Relaxed structures from a DFT study of gaseous MoCl4(PMe3); name: tetrachloro(trimethylphosphine)molybdenum

They can include metastable forms and fragments. An ion may have rearranged or come apart. Learned potentials proposed many of the starting structures.

The neutral form of MoCl4(PMe3) (3 C, 4 Cl, 9 H, 1 Mo and 1 P atoms, triplet), relaxed in ωB97X-D3(BJ):
18
pbc="F F F"
Mo -0.002 -1.558 -1.665
Cl -1.061 0.08 -2.809
Cl 2.241 -1.42 -1.409
Cl -0.003 -3.139 -3.35
Cl -1.187 -2.753 -0.154
C 0.787 -0.418 1.69
P 0.001 0.152 0.162
C 0.872 1.68 -0.27
C -1.656 0.686 0.66
H 0.762 0.366 2.461
H 1.829 -0.692 1.476
H 0.258 -1.31 2.054
H 1.917 1.44 -0.514
H 0.398 2.126 -1.155
H 0.844 2.396 0.565
H -1.602 1.433 1.465
H -2.17 1.119 -0.21
H -2.226 -0.187 1.005

The cation of MoCl4(PMe3) (3 C, 4 Cl, 9 H, 1 Mo and 1 P atoms, charge +1, doublet), relaxed in ωB97X-D3(BJ):
18
pbc="F F F"
Mo 2.093 -0.616 -0.531
Cl 1.7 1.004 -2.035
Cl 3.297 0.094 1.107
Cl 3.287 -1.657 -2.095
Cl 1.14 -2.594 -0.068
C -0.369 1.867 0.296
P -0.231 0.081 0.081
C -1.411 -0.43 -1.174
C -0.747 -0.613 1.665
H 0.384 2.215 1.018
H -0.226 2.39 -0.656
H -1.372 2.089 0.692
H -1.156 0.034 -2.136
H -2.418 -0.106 -0.869
H -1.397 -1.524 -1.276
H -1.718 -0.17 1.934
H -0.845 -1.703 1.604
H -0.011 -0.358 2.441

The anion of MoCl4(PMe3) (3 C, 4 Cl, 9 H, 1 Mo and 1 P atoms, charge -1, quartet), relaxed in ωB97X-D3(BJ):
18
pbc="F F F"
Mo -2.241 -0.11 0.025
Cl -2.184 1.611 -1.667
Cl -2.46 1.571 1.726
Cl -2.438 -1.815 1.698
Cl -2.283 -1.797 -1.684
C 0.936 -1.175 1.125
P 0.136 0.002 0.003
C 0.787 1.624 0.474
C 0.867 -0.329 -1.62
H 2.034 -1.09 1.08
H 0.575 -0.983 2.145
H 0.616 -2.189 0.847
H 1.887 1.645 0.406
H 0.342 2.371 -0.199
H 0.455 1.852 1.496
H 0.426 0.378 -2.337
H 0.583 -1.344 -1.93
H 1.962 -0.221 -1.589
